Relaxed structures: R3c BiAlO3(11-20) on Pnma Sb2S3(100)

2 cells of BiAlO3(11-20) on 2 of Sb2S3(100), with [2-201] along [010]; the film is strained by +4.2% and +1.0% in the plane and −0.7% along its normal. The learned potential PET-MAD placed the film on the substrate, for up to three pairs of terminations. DFT then relaxed up to 6 Å on each side of the interface, with the rest of the substrate held and the rest of the film rigid, and the same atoms of each slab alone.

The interface (28 Al, 28 Bi, 84 O, 48 S and 32 Sb atoms), relaxed in r2SCAN+rVV10:
220
Lattice="7.6777 0 0 0 11.2201 0 0 0 56" pbc="T T F"
S 0.951 2.081 6.948
S 4.79 2.081 6.948
Sb 2.872 0.428 7.637
Sb 6.71 0.428 7.637
S 2.871 4.945 7.689
S 6.71 4.945 7.689
S 0.956 9.772 8.764
S 4.794 9.772 8.764
Sb 0.952 3.829 8.876
Sb 4.791 3.829 8.876
Sb 2.875 7.598 9.625
Sb 6.714 7.598 9.625
S 2.875 1.307 9.908
S 6.713 1.307 9.908
S 0.954 6.249 10.659
S 4.793 6.249 10.659
Sb 0.949 10.801 11
Sb 4.788 10.801 11
S 2.873 9.023 11.676
S 6.712 9.023 11.676
S 0.96 3.47 12.678
S 4.799 3.47 12.678
Sb 2.879 5.224 13.331
Sb 6.718 5.224 13.331
S 2.879 0.681 13.602
S 6.718 0.681 13.602
S 0.96 6.979 14.451
S 4.799 6.979 14.451
Sb 0.96 1.948 14.696
Sb 4.799 1.948 14.696
Sb 2.879 9.272 15.351
Sb 6.718 9.272 15.351
S 2.879 4.241 15.596
S 6.718 4.241 15.596
S 0.96 10.539 16.445
S 4.799 10.539 16.445
Sb 0.96 5.997 16.717
Sb 4.799 5.997 16.717
S 2.879 7.751 17.369
S 6.718 7.751 17.369
S 0.96 2.14 18.4
S 4.799 2.14 18.4
Sb 2.879 0.387 19.052
Sb 6.718 0.387 19.052
S 2.879 4.929 19.324
S 6.718 4.929 19.324
S 0.96 9.851 20.172
S 4.799 9.851 20.172
Sb 0.96 3.662 20.417
Sb 4.799 3.662 20.417
Sb 2.879 7.558 21.073
Sb 6.718 7.558 21.073
S 2.879 1.369 21.318
S 6.718 1.369 21.318
S 0.96 6.291 22.166
S 4.799 6.291 22.166
Sb 0.96 10.834 22.438
Sb 4.799 10.834 22.438
S 2.879 9.08 23.091
S 6.718 9.08 23.091
S 0.827 3.51 24.127
S 4.896 3.479 24.086
Sb 6.647 5.142 24.78
Sb 2.826 5.52 24.983
S 6.649 0.519 25.077
S 2.894 0.802 25.071
S 1.05 7.031 26.032
Sb 4.782 2.083 26.123
S 4.659 6.965 26.069
Sb 1.145 2.19 26.181
Sb 2.806 8.676 26.642
Sb 6.588 9.742 26.595
S 2.861 4.005 27
S 6.792 4.276 27.111
S 0.924 10.563 27.777
S 4.708 10.703 27.884
Sb 5.354 5.619 28.729
S 2.827 7.847 29.061
Sb 1.386 5.773 29.29
S 6.602 7.625 29.487
Bi 0.956 9.802 30.236
O 6.459 4.806 30.272
O 2.937 5.003 30.313
Bi 4.822 9.932 30.344
O 2.775 11.014 30.315
O 6.773 11.019 30.306
O 0.984 6.286 31.239
Al 6.724 6.144 31.618
Bi 4.817 3.562 31.741
O 4.788 0.491 31.783
Al 2.825 6.073 31.799
Al 2.885 0.567 31.923
Al 6.688 0.563 31.911
O 0.941 0.861 31.933
Bi 0.962 3.153 31.996
O 4.798 5.85 31.952
O 2.976 2.236 32.68
O 6.601 2.253 32.654
O 7.101 4.781 32.883
O 2.928 7.46 32.93
O 6.82 7.396 33.01
O 2.649 4.802 33.056
O 6.861 10.415 33.068
O 2.779 10.462 33.14
O 4.837 3.707 33.977
Al 2.879 8.835 34.1
Al 6.675 8.855 34.111
O 0.958 3.179 34.211
Bi 4.473 6.096 34.235
O 4.813 9.1 34.222
Bi 0.903 0.021 34.336
Al 2.875 3.406 34.306
Al 6.695 3.451 34.29
Bi 0.589 6.165 34.267
Bi 4.741 0.051 34.439
O 0.983 9.034 34.464
O 6.774 4.993 35.461
O 3.131 2.065 35.553
O 3.045 4.82 35.641
O 3.082 7.631 35.587
O 6.623 10.586 35.586
O 6.603 2.23 35.698
O 6.716 7.728 35.678
O 3.071 10.46 35.713
O 0.974 0.785 36.772
O 0.974 6.395 36.772
Al 2.848 0.587 36.946
Al 6.687 0.588 36.942
Bi 4.604 3.044 36.918
Al 2.848 6.197 36.946
Al 6.687 6.198 36.942
Bi 4.604 8.654 36.918
Bi 0.768 3.047 36.967
Bi 0.768 8.657 36.967
O 4.811 0.784 37.117
O 4.811 6.394 37.117
O 2.813 2.223 38.139
O 2.813 7.833 38.139
O 6.918 4.835 38.221
O 6.918 10.445 38.221
O 6.928 2.034 38.323
O 6.928 7.644 38.323
O 2.814 5.029 38.407
O 2.814 10.639 38.407
O 4.812 3.59 39.43
O 4.812 9.2 39.43
Bi 0.766 0.239 39.576
Bi 4.607 0.242 39.625
Al 2.848 3.393 39.6
Al 6.687 3.392 39.604
Bi 0.766 5.849 39.576
Bi 4.607 5.852 39.625
Al 2.848 9.003 39.6
Al 6.687 9.002 39.604
O 0.972 3.589 39.775
O 0.972 9.199 39.775
O 6.652 5.028 40.797
O 6.652 10.638 40.797
O 3.079 2.03 40.879
O 3.079 7.64 40.879
O 3.089 4.839 40.981
O 3.089 10.449 40.981
O 6.653 2.224 41.065
O 6.653 7.834 41.065
O 0.974 0.785 42.088
O 0.974 6.395 42.088
Bi 4.604 3.044 42.234
Bi 4.604 8.654 42.234
Al 2.848 0.587 42.262
Al 6.687 0.588 42.258
Bi 0.768 3.047 42.283
Al 2.848 6.197 42.262
Al 6.687 6.198 42.258
Bi 0.768 8.657 42.283
O 4.811 0.784 42.433
O 4.811 6.394 42.433
O 2.813 2.223 43.456
O 2.813 7.833 43.456
O 6.923 2.065 43.628
O 6.78 4.883 43.568
O 6.923 7.675 43.628
O 6.78 10.493 43.568
O 2.878 4.996 43.685
O 2.878 10.606 43.685
Bi 4.768 0.166 44.819
Bi 4.768 5.776 44.819
Bi 0.868 0.231 44.866
Al 2.793 3.4 44.95
O 4.832 3.461 44.865
Bi 0.868 5.841 44.866
Al 2.793 9.01 44.95
O 4.832 9.071 44.865
Al 6.788 3.36 44.972
O 0.958 3.656 44.959
Al 6.788 8.97 44.972
O 0.958 9.267 44.959
O 6.524 4.968 46.129
O 6.524 10.578 46.129
O 3.212 4.85 46.223
O 3.212 10.46 46.223
O 2.96 2.179 46.355
O 2.96 7.789 46.355
O 6.66 2.254 46.457
O 6.66 7.864 46.457
O 1.012 0.383 47.079
O 1.012 5.993 47.079
Bi 4.763 3.127 47.26
Bi 4.763 8.737 47.26
Al 2.954 0.625 47.376
Al 6.615 0.673 47.394
Al 2.954 6.236 47.376
Al 6.615 6.283 47.394
O 4.787 0.966 47.6
O 4.787 6.576 47.6
Bi 0.955 4.552 48.718
Bi 0.955 10.162 48.718
O 2.617 0.09 49.032
O 7.003 0.142 49.025
O 2.617 5.7 49.032
O 7.003 5.752 49.025

The strained slab of R3c BiAlO3(11-20) alone (28 Al, 28 Bi and 84 O atoms), relaxed in r2SCAN+rVV10:
140
Lattice="7.6777 0 0 0 11.2201 0 0 0 32" pbc="T T F"
O 3.166 0.003 6.59
O 3.163 5.619 6.588
O 6.471 5.613 6.573
O 6.471 11.213 6.576
Bi 4.815 4.45 6.872
Bi 4.815 10.052 6.88
O 0.973 0.854 8.038
O 0.973 6.464 8.041
Al 6.801 0.526 8.232
Al 2.816 0.564 8.223
Al 6.799 6.138 8.232
Al 2.816 6.175 8.224
Bi 0.948 3.021 8.342
Bi 0.947 8.632 8.342
O 4.848 0.272 8.534
O 4.846 5.882 8.533
O 2.847 2.162 9.135
O 2.847 7.773 9.135
O 6.808 2.091 9.225
O 6.807 7.702 9.226
O 7.035 4.754 9.393
O 7.036 10.364 9.394
O 2.697 4.866 9.491
O 2.697 10.476 9.491
Al 2.964 3.256 10.632
Al 2.964 8.866 10.632
Bi 4.717 0.108 10.743
Al 6.64 3.281 10.651
O 1.003 3.359 10.721
O 4.813 3.545 10.652
Bi 4.717 5.717 10.743
Al 6.64 8.892 10.652
O 1.004 8.968 10.722
O 4.813 9.157 10.652
Bi 0.928 0.054 10.784
Bi 0.927 5.665 10.783
O 6.728 4.864 11.931
O 6.729 10.474 11.931
O 3.087 1.951 11.975
O 2.95 4.761 12.047
O 3.087 7.561 11.976
O 2.949 10.371 12.047
O 6.66 2.085 12.118
O 6.66 7.695 12.118
O 0.981 0.667 13.179
O 0.981 6.277 13.179
Al 6.694 0.469 13.349
Bi 4.612 2.926 13.325
Al 6.694 6.08 13.349
Bi 4.612 8.536 13.325
Al 2.856 0.468 13.353
Bi 0.775 2.928 13.374
Al 2.856 6.078 13.353
Bi 0.775 8.538 13.374
O 4.818 0.665 13.524
O 4.818 6.275 13.524
O 2.82 2.104 14.546
O 2.82 7.714 14.546
O 6.925 4.716 14.628
O 6.925 10.326 14.628
O 6.935 1.915 14.73
O 6.935 7.525 14.73
O 2.822 4.91 14.814
O 2.822 10.52 14.814
O 4.82 3.472 15.837
O 4.82 9.082 15.837
Bi 0.773 0.121 15.983
Bi 4.614 0.123 16.032
Al 2.855 3.275 16.007
Al 6.695 3.273 16.011
Bi 0.773 5.731 15.983
Bi 4.614 5.733 16.032
Al 2.855 8.884 16.007
Al 6.695 8.883 16.011
O 0.979 3.47 16.182
O 0.979 9.08 16.182
O 6.659 4.909 17.204
O 6.659 10.519 17.204
O 3.087 1.911 17.286
O 3.087 7.521 17.286
O 3.096 4.72 17.388
O 3.096 10.33 17.388
O 6.66 2.105 17.472
O 6.66 7.715 17.472
O 0.981 0.667 18.495
O 0.981 6.277 18.495
Bi 4.612 2.926 18.641
Bi 4.612 8.536 18.641
Al 2.856 0.468 18.669
Al 6.694 0.469 18.665
Bi 0.775 2.928 18.69
Al 2.856 6.078 18.669
Al 6.694 6.08 18.665
Bi 0.775 8.538 18.69
O 4.818 0.665 18.84
O 4.818 6.275 18.84
O 2.82 2.104 19.862
O 2.82 7.714 19.862
O 6.93 1.946 20.035
O 6.788 4.764 19.975
O 6.93 7.556 20.035
O 6.788 10.374 19.975
O 2.885 4.878 20.091
O 2.885 10.488 20.091
Bi 4.775 0.048 21.226
Bi 4.775 5.658 21.226
Bi 0.875 0.113 21.273
O 4.84 3.342 21.272
Bi 0.875 5.723 21.273
O 4.84 8.952 21.272
Al 6.796 3.241 21.379
Al 2.801 3.281 21.357
O 0.965 3.538 21.366
Al 2.801 8.892 21.357
Al 6.796 8.852 21.379
O 0.965 9.148 21.366
O 6.531 4.849 22.536
O 6.531 10.459 22.536
O 3.219 4.731 22.63
O 3.219 10.341 22.63
O 2.968 2.06 22.762
O 2.968 7.67 22.762
O 6.668 2.136 22.863
O 6.668 7.746 22.863
O 1.019 0.264 23.486
O 1.019 5.874 23.486
Bi 4.77 3.009 23.667
Bi 4.77 8.619 23.667
Al 2.961 0.507 23.782
Al 6.622 0.555 23.801
Al 2.961 6.117 23.782
Al 6.622 6.165 23.801
O 4.795 0.848 24.007
O 4.795 6.458 24.007
Bi 0.963 4.434 25.125
Bi 0.963 10.044 25.125
O 7.01 0.023 25.432
O 2.624 5.582 25.438
O 7.01 5.633 25.432
O 2.624 11.192 25.438

The interface (28 Al, 28 Bi, 84 O, 48 S and 32 Sb atoms), relaxed in r2SCAN+rVV10:
220
Lattice="7.6777 0 0 0 11.2201 0 0 0 56" pbc="T T F"
S 0.951 2.081 7.043
S 4.79 2.081 7.043
Sb 2.872 0.428 7.733
Sb 6.71 0.428 7.733
S 2.871 4.945 7.784
S 6.71 4.945 7.784
S 0.956 9.772 8.86
S 4.794 9.772 8.86
Sb 0.952 3.829 8.971
Sb 4.791 3.829 8.971
Sb 2.875 7.598 9.721
Sb 6.714 7.598 9.721
S 2.875 1.307 10.003
S 6.713 1.307 10.003
S 0.954 6.249 10.755
S 4.793 6.249 10.755
Sb 0.949 10.801 11.096
Sb 4.788 10.801 11.096
S 2.873 9.023 11.772
S 6.712 9.023 11.772
S 0.96 3.47 12.774
S 4.799 3.47 12.774
Sb 2.879 5.224 13.426
Sb 6.718 5.224 13.426
S 2.879 0.681 13.698
S 6.718 0.681 13.698
S 0.96 6.979 14.546
S 4.799 6.979 14.546
Sb 0.96 1.948 14.791
Sb 4.799 1.948 14.791
Sb 2.879 9.272 15.447
Sb 6.718 9.272 15.447
S 2.879 4.241 15.692
S 6.718 4.241 15.692
S 0.96 10.539 16.541
S 4.799 10.539 16.541
Sb 0.96 5.997 16.812
Sb 4.799 5.997 16.812
S 2.879 7.751 17.465
S 6.718 7.751 17.465
S 0.96 2.14 18.495
S 4.799 2.14 18.495
Sb 2.879 0.387 19.148
Sb 6.718 0.387 19.148
S 2.879 4.929 19.419
S 6.718 4.929 19.419
S 0.96 9.851 20.268
S 4.799 9.851 20.268
Sb 0.96 3.662 20.513
Sb 4.799 3.662 20.513
Sb 2.879 7.558 21.169
Sb 6.718 7.558 21.169
S 2.879 1.369 21.413
S 6.718 1.369 21.413
S 0.96 6.291 22.262
S 4.799 6.291 22.262
Sb 0.96 10.834 22.534
Sb 4.799 10.834 22.534
S 2.879 9.08 23.186
S 6.718 9.08 23.186
S 4.731 3.568 24.147
S 1.021 3.456 24.223
Sb 2.858 5.094 24.86
S 6.72 0.72 25.098
Sb 6.661 5.851 25.137
S 2.898 0.569 25.308
Sb 4.882 2.044 26.073
S 0.807 7.439 26.117
Sb 0.965 2.021 26.213
S 4.834 7.051 26.189
Sb 6.808 9.057 27.044
S 6.795 4.315 27.133
S 2.882 4.238 27.191
Sb 2.839 9.638 27.194
S 0.842 10.618 28.156
S 4.661 10.823 28.405
Sb 5.359 5.633 28.79
Sb 1.495 5.761 28.75
S 2.811 7.885 29.303
S 6.59 7.855 29.27
Bi 4.517 1.916 29.577
O 6.729 1.448 30.109
O 2.538 4.834 30.141
O 2.456 1.561 30.215
O 6.599 4.865 30.172
Bi 0.626 2.576 31.019
O 4.597 0.608 31.32
O 4.648 6.233 31.488
Al 2.757 5.807 31.624
O 0.807 6.263 31.637
Bi 0.817 8.45 31.625
Bi 4.588 8.464 31.576
O 0.813 0.434 31.741
Al 2.712 0.53 31.694
Al 6.403 0.539 31.659
Al 6.558 5.863 31.662
O 2.758 7.56 32.606
O 6.537 7.628 32.553
O 2.964 10.199 32.64
O 6.681 1.888 32.806
O 6.459 10.342 32.779
O 2.853 4.628 32.933
O 6.552 4.736 33.023
O 2.797 1.634 33.091
O 0.818 8.999 33.859
Bi 0.505 0.217 34.062
Al 2.715 3.111 34.111
Al 6.565 3.145 34.095
O 0.842 3.366 34.145
Al 2.703 8.836 34.112
Al 6.524 8.832 34.125
Bi 4.357 0.134 34.153
Bi 4.538 5.509 34.218
O 4.636 8.899 34.153
Bi 0.733 5.531 34.264
O 4.679 3.343 34.381
O 2.712 10.434 35.295
O 2.687 4.811 35.424
O 6.77 7.491 35.414
O 6.771 1.827 35.45
O 6.709 10.258 35.456
O 6.738 4.666 35.55
O 2.649 7.641 35.556
O 2.695 2.01 35.655
O 4.66 0.588 36.635
O 4.66 6.198 36.635
Al 2.695 0.391 36.804
Al 6.534 0.39 36.808
Bi 0.613 2.847 36.781
Bi 4.454 2.849 36.83
Al 2.695 6.001 36.804
Al 6.534 6 36.808
Bi 0.613 8.457 36.781
Bi 4.454 8.46 36.83
O 0.819 0.587 36.979
O 0.819 6.197 36.979
O 6.499 2.026 38.002
O 6.499 7.636 38.002
O 2.926 4.638 38.083
O 2.926 10.248 38.083
O 2.936 1.837 38.186
O 2.936 7.447 38.186
O 6.5 4.832 38.27
O 6.5 10.442 38.27
O 0.821 3.393 39.292
O 0.821 9.003 39.292
Bi 4.452 0.042 39.439
Bi 4.452 5.652 39.439
Bi 0.615 0.044 39.488
Al 2.696 3.195 39.466
Al 6.534 3.196 39.462
Bi 0.615 5.654 39.488
Al 2.696 8.805 39.466
Al 6.534 8.806 39.462
O 4.658 3.392 39.637
O 4.658 9.002 39.637
O 6.765 1.833 40.741
O 2.66 4.83 40.66
O 6.765 7.443 40.741
O 2.66 10.441 40.66
O 6.775 4.642 40.844
O 6.775 10.252 40.844
O 2.661 2.026 40.928
O 2.661 7.637 40.928
O 4.66 0.588 41.95
O 4.66 6.198 41.95
Al 2.695 0.391 42.12
Al 6.534 0.39 42.124
Bi 0.613 2.847 42.097
Bi 4.454 2.849 42.146
Al 2.695 6.001 42.12
Al 6.534 6 42.124
Bi 0.613 8.457 42.097
Bi 4.454 8.46 42.146
O 0.819 0.587 42.295
O 0.819 6.197 42.295
O 6.499 2.026 43.318
O 6.499 7.636 43.318
O 2.861 4.685 43.425
O 2.861 10.295 43.425
O 2.926 1.85 43.497
O 2.926 7.46 43.497
O 6.51 4.83 43.58
O 6.51 10.44 43.58
O 0.838 3.391 44.53
O 0.838 9.001 44.53
Bi 0.748 5.572 44.689
Bi 4.512 5.594 44.688
Bi 0.748 11.182 44.689
Bi 4.512 11.204 44.688
Al 2.723 3.152 44.842
Al 6.547 3.198 44.796
Al 2.723 8.762 44.842
Al 6.547 8.809 44.796
O 4.657 3.386 44.908
O 4.657 8.996 44.908
O 6.91 1.874 46.03
O 2.648 4.756 46.03
O 6.91 7.484 46.03
O 2.648 10.366 46.03
O 6.796 4.563 46.181
O 6.796 10.174 46.181
O 2.507 2.012 46.257
O 2.507 7.622 46.257
O 4.721 0.537 47.025
O 4.721 6.147 47.025
Al 6.586 0.439 47.166
Al 2.604 0.466 47.239
Al 6.586 6.049 47.166
Al 2.604 6.076 47.239
O 0.781 0.466 47.552
Bi 0.595 2.627 47.59
O 0.781 6.076 47.552
Bi 0.595 8.237 47.59
Bi 4.513 2.467 47.972
Bi 4.513 8.077 47.972
O 6.433 1.643 48.582
O 6.433 7.253 48.582
O 3.003 1.297 48.784
O 3.003 6.907 48.784

The strained slab of R3c BiAlO3(11-20) alone (28 Al, 28 Bi and 84 O atoms), relaxed in r2SCAN+rVV10:
140
Lattice="7.6777 0 0 0 11.2201 0 0 0 33.6" pbc="T T F"
Bi 4.391 1.257 7.167
O 2.438 0.567 7.691
O 6.813 0.822 7.793
O 7.026 3.784 7.873
O 3.849 3.026 7.981
O 2.107 5.373 8.119
Bi 0.534 2.181 8.488
Bi 1.383 7.163 8.724
Al 3.389 4.437 8.833
O 4.654 11.146 8.877
Al 6.462 4.876 9.087
O 4.8 5.464 9.188
Al 2.699 11.076 9.296
Al 6.512 11.085 9.291
O 7.31 6.404 9.508
O 0.837 10.823 9.539
Bi 4.668 8.117 9.565
O 6.277 9.537 10.27
O 2.662 7.075 10.448
O 3.19 9.589 10.356
O 2.899 3.965 10.497
O 6.682 1.144 10.569
O 6.635 4.026 10.64
O 2.797 1.002 10.712
O 4.941 7.873 11.613
Al 2.752 2.549 11.692
Al 6.579 2.554 11.738
Bi 4.471 5.027 11.739
O 0.786 8.732 11.709
Bi 0.717 11.079 11.68
O 0.896 2.78 11.822
Bi 0.713 4.984 11.832
Al 2.543 8.379 11.77
Al 6.668 8.496 11.897
Bi 4.473 11.074 11.88
O 4.696 2.766 12.005
O 2.9 9.947 12.929
O 2.705 4.403 13.026
O 6.91 7.046 13.063
O 6.529 9.893 13.063
O 6.77 1.415 13.177
O 6.832 4.226 13.201
O 2.686 7.247 13.243
O 2.779 1.489 13.263
O 4.712 0.15 14.284
O 4.712 5.76 14.284
Bi 0.665 2.409 14.431
Bi 0.665 8.019 14.431
Bi 4.506 2.411 14.48
Al 2.747 5.562 14.454
Al 6.587 5.561 14.458
Bi 4.506 8.021 14.48
Al 2.747 11.172 14.454
Al 6.587 11.171 14.458
O 0.871 0.148 14.629
O 0.871 5.758 14.629
O 6.551 1.587 15.652
O 2.978 4.199 15.733
O 6.551 7.197 15.652
O 2.978 9.809 15.733
O 2.988 1.398 15.835
O 2.988 7.008 15.835
O 6.552 4.393 15.919
O 6.552 10.003 15.919
O 0.873 2.955 16.942
O 0.873 8.565 16.942
Al 2.748 2.756 17.116
Al 6.586 2.757 17.112
Bi 0.667 5.216 17.138
Bi 4.504 5.214 17.089
Al 2.748 8.366 17.116
Al 6.586 8.367 17.112
Bi 0.667 10.826 17.138
Bi 4.504 10.824 17.089
O 4.71 2.953 17.287
O 4.71 8.563 17.287
O 2.712 4.392 18.31
O 2.712 10.002 18.31
O 6.817 1.394 18.391
O 6.817 7.004 18.391
O 6.827 4.203 18.493
O 6.827 9.813 18.493
O 2.713 1.588 18.577
O 2.713 7.198 18.577
O 4.712 0.15 19.6
O 4.712 5.76 19.6
Bi 0.665 2.409 19.747
Bi 0.665 8.019 19.747
Bi 4.506 2.411 19.796
Al 2.747 5.562 19.77
Al 6.587 5.561 19.774
Bi 4.506 8.021 19.796
Al 2.747 11.172 19.77
Al 6.587 11.171 19.774
O 0.871 0.148 19.945
O 0.871 5.758 19.945
O 6.551 1.587 20.968
O 6.551 7.197 20.968
O 2.978 1.412 21.147
O 2.913 4.247 21.075
O 2.978 7.022 21.147
O 2.913 9.857 21.075
O 6.562 4.391 21.23
O 6.562 10.001 21.23
O 0.89 2.952 22.179
O 0.89 8.562 22.179
Bi 0.8 5.133 22.338
Bi 4.564 5.155 22.338
Bi 0.8 10.743 22.338
Bi 4.564 10.765 22.338
Al 6.599 2.76 22.445
Al 6.599 8.37 22.445
Al 2.775 2.714 22.492
Al 2.775 8.324 22.492
O 4.71 2.947 22.557
O 4.71 8.558 22.557
O 6.962 1.435 23.68
O 2.7 4.317 23.68
O 6.962 7.045 23.68
O 2.7 9.927 23.68
O 6.849 4.125 23.831
O 6.849 9.735 23.831
O 2.56 1.573 23.907
O 2.56 7.184 23.907
O 4.774 0.099 24.674
O 4.774 5.709 24.674
Al 6.638 0 24.816
Al 6.638 5.61 24.816
Al 2.656 0.027 24.889
Al 2.656 5.637 24.889
O 0.834 0.027 25.202
Bi 0.647 2.188 25.24
O 0.834 5.637 25.202
Bi 0.647 7.798 25.24
Bi 4.566 2.028 25.622
Bi 4.566 7.638 25.622
O 6.485 1.204 26.232
O 6.485 6.814 26.232
O 3.055 0.858 26.433
O 3.055 6.468 26.433

The interface (28 Al, 28 Bi, 84 O, 48 S and 32 Sb atoms), relaxed in r2SCAN+rVV10:
220
Lattice="7.6777 0 0 0 11.2201 0 0 0 56" pbc="T T F"
S 0.951 2.081 6.98
S 4.79 2.081 6.98
Sb 2.872 0.428 7.669
Sb 6.71 0.428 7.669
S 2.871 4.945 7.721
S 6.71 4.945 7.721
S 0.956 9.772 8.796
S 4.794 9.772 8.796
Sb 0.952 3.829 8.908
Sb 4.791 3.829 8.908
Sb 2.875 7.598 9.657
Sb 6.714 7.598 9.657
S 2.875 1.307 9.94
S 6.713 1.307 9.94
S 0.954 6.249 10.691
S 4.793 6.249 10.691
Sb 0.949 10.801 11.032
Sb 4.788 10.801 11.032
S 2.873 9.023 11.708
S 6.712 9.023 11.708
S 0.96 3.47 12.71
S 4.799 3.47 12.71
Sb 2.879 5.224 13.362
Sb 6.718 5.224 13.362
S 2.879 0.681 13.634
S 6.718 0.681 13.634
S 0.96 6.979 14.483
S 4.799 6.979 14.483
Sb 0.96 1.948 14.727
Sb 4.799 1.948 14.727
Sb 2.879 9.272 15.383
Sb 6.718 9.272 15.383
S 2.879 4.241 15.628
S 6.718 4.241 15.628
S 0.96 10.539 16.477
S 4.799 10.539 16.477
Sb 0.96 5.997 16.748
Sb 4.799 5.997 16.748
S 2.879 7.751 17.401
S 6.718 7.751 17.401
S 0.96 2.14 18.432
S 4.799 2.14 18.432
Sb 2.879 0.387 19.084
Sb 6.718 0.387 19.084
S 2.879 4.929 19.356
S 6.718 4.929 19.356
S 0.96 9.851 20.204
S 4.799 9.851 20.204
Sb 0.96 3.662 20.449
Sb 4.799 3.662 20.449
Sb 2.879 7.558 21.105
Sb 6.718 7.558 21.105
S 2.879 1.369 21.35
S 6.718 1.369 21.35
S 0.96 6.291 22.198
S 4.799 6.291 22.198
Sb 0.96 10.834 22.47
Sb 4.799 10.834 22.47
S 2.879 9.08 23.122
S 6.718 9.08 23.122
S 0.945 3.424 24.147
S 4.792 3.408 24.118
Sb 2.811 5.267 24.844
Sb 6.73 5.286 24.832
S 6.747 0.628 25.134
S 2.835 0.677 25.127
S 4.801 6.922 25.9
S 0.942 6.793 26.007
Sb 0.951 2.058 26.21
Sb 4.792 2.209 26.237
Sb 2.858 9.732 26.625
Sb 6.728 9.727 26.676
S 2.915 4.064 27.018
S 6.655 4.092 27.009
S 0.968 10.619 28.046
S 4.784 10.579 28.017
Sb 4.822 6.015 28.194
Sb 0.995 6.012 28.486
S 2.834 7.738 28.633
S 6.764 7.647 28.88
O 0.709 1.164 30.733
O 4.766 3.478 30.793
O 1.554 5.95 30.831
O 4.426 6.446 30.879
O 4.617 9.192 31.005
Bi 2.778 7.803 31.402
O 3.092 0.196 31.454
Bi 2.434 2.145 31.542
Al 4.829 4.953 31.718
Bi 6.017 7.829 31.791
Al 4.59 10.692 31.94
O 6.303 0.028 31.973
Bi 6.215 2.402 31.975
O 6.554 5.345 32.026
Al 0.427 0.077 32.079
Al 0.601 5.563 32.222
O 4.505 1.756 33.119
O 0.938 9.905 33.082
O 1.135 4.178 33.172
O 4.377 7.385 33.187
O 0.977 1.408 33.307
O 0.885 6.933 33.332
O 4.387 4.485 33.395
O 4.413 10.073 33.588
O 6.523 3.115 34.316
O 6.504 8.667 34.395
Al 0.749 2.842 34.539
Al 0.689 8.354 34.491
Al 4.479 2.843 34.566
Bi 2.498 5.306 34.635
Al 4.444 8.48 34.62
Bi 2.373 10.905 34.551
Bi 6.261 5.33 34.692
Bi 6.269 10.862 34.732
O 2.649 3.051 34.911
O 2.563 8.674 34.854
O 0.597 4.553 35.757
O 0.587 10.172 35.781
O 4.778 1.518 35.875
O 4.735 7.119 35.892
O 4.768 4.33 35.964
O 0.613 1.737 36.057
O 0.622 7.312 36.071
O 4.787 9.889 36.054
O 2.627 0.269 37.094
O 2.627 5.879 37.094
Bi 6.257 2.528 37.24
Bi 6.257 8.138 37.24
Al 0.662 0.071 37.264
Al 4.501 0.07 37.268
Bi 2.421 2.53 37.289
Al 0.662 5.681 37.264
Al 4.501 5.68 37.268
Bi 2.421 8.14 37.289
O 6.463 0.267 37.439
O 6.463 5.877 37.439
O 4.466 1.706 38.461
O 0.893 4.318 38.543
O 4.466 7.316 38.461
O 0.893 9.928 38.543
O 0.903 1.517 38.645
O 0.903 7.127 38.645
O 4.467 4.512 38.729
O 4.467 10.122 38.729
O 6.465 3.074 39.752
O 6.465 8.684 39.752
Al 0.662 2.875 39.926
Al 4.501 2.876 39.922
Bi 2.418 5.333 39.898
Bi 6.26 5.335 39.947
Al 0.662 8.485 39.926
Al 4.501 8.486 39.922
Bi 2.418 10.943 39.898
Bi 6.26 10.945 39.947
O 2.625 3.072 40.097
O 2.625 8.682 40.097
O 0.627 4.511 41.119
O 0.627 10.121 41.119
O 4.732 1.513 41.201
O 4.732 7.123 41.201
O 4.742 4.322 41.303
O 4.742 9.932 41.303
O 0.628 1.707 41.387
O 0.628 7.317 41.387
O 2.627 0.269 42.41
O 2.627 5.879 42.41
Al 0.662 0.071 42.58
Al 4.501 0.07 42.584
Bi 2.421 2.53 42.605
Bi 6.257 2.528 42.556
Al 0.662 5.681 42.58
Al 4.501 5.68 42.584
Bi 2.421 8.14 42.605
Bi 6.257 8.138 42.556
O 6.463 0.267 42.755
O 6.463 5.877 42.755
O 4.466 1.706 43.777
O 4.466 7.316 43.777
O 0.902 4.327 43.886
O 0.902 9.938 43.886
O 0.939 1.51 43.972
O 4.426 4.52 44.027
O 0.939 7.12 43.972
O 4.426 10.13 44.027
O 6.478 3.002 44.938
O 6.478 8.612 44.938
Bi 2.459 5.271 45.153
Bi 6.301 5.252 45.217
Bi 2.459 10.881 45.153
Bi 6.301 10.862 45.217
Al 0.656 2.867 45.251
Al 0.656 8.477 45.251
Al 4.562 2.742 45.35
Al 4.562 8.352 45.35
O 2.649 3.06 45.517
O 2.649 8.67 45.517
O 4.749 1.294 46.475
O 0.555 4.507 46.457
O 4.749 6.904 46.475
O 0.555 10.117 46.457
O 4.931 4.109 46.614
O 4.931 9.719 46.614
O 0.534 1.811 46.724
O 0.534 7.421 46.724
Al 4.491 5.504 47.583
Al 4.491 11.114 47.583
O 2.748 5.357 47.799
O 2.748 10.967 47.799
Bi 2.188 2.145 48.091
Al 1.013 4.972 48.121
Bi 2.188 7.755 48.091
Al 1.013 10.582 48.121
Bi 6.636 2.071 48.4
Bi 6.636 7.681 48.4
O 5.572 0.277 48.853
O 5.572 5.887 48.853
O 0.643 0.837 49.01
O 0.869 3.511 49.043
O 0.643 6.447 49.01
O 0.869 9.121 49.043
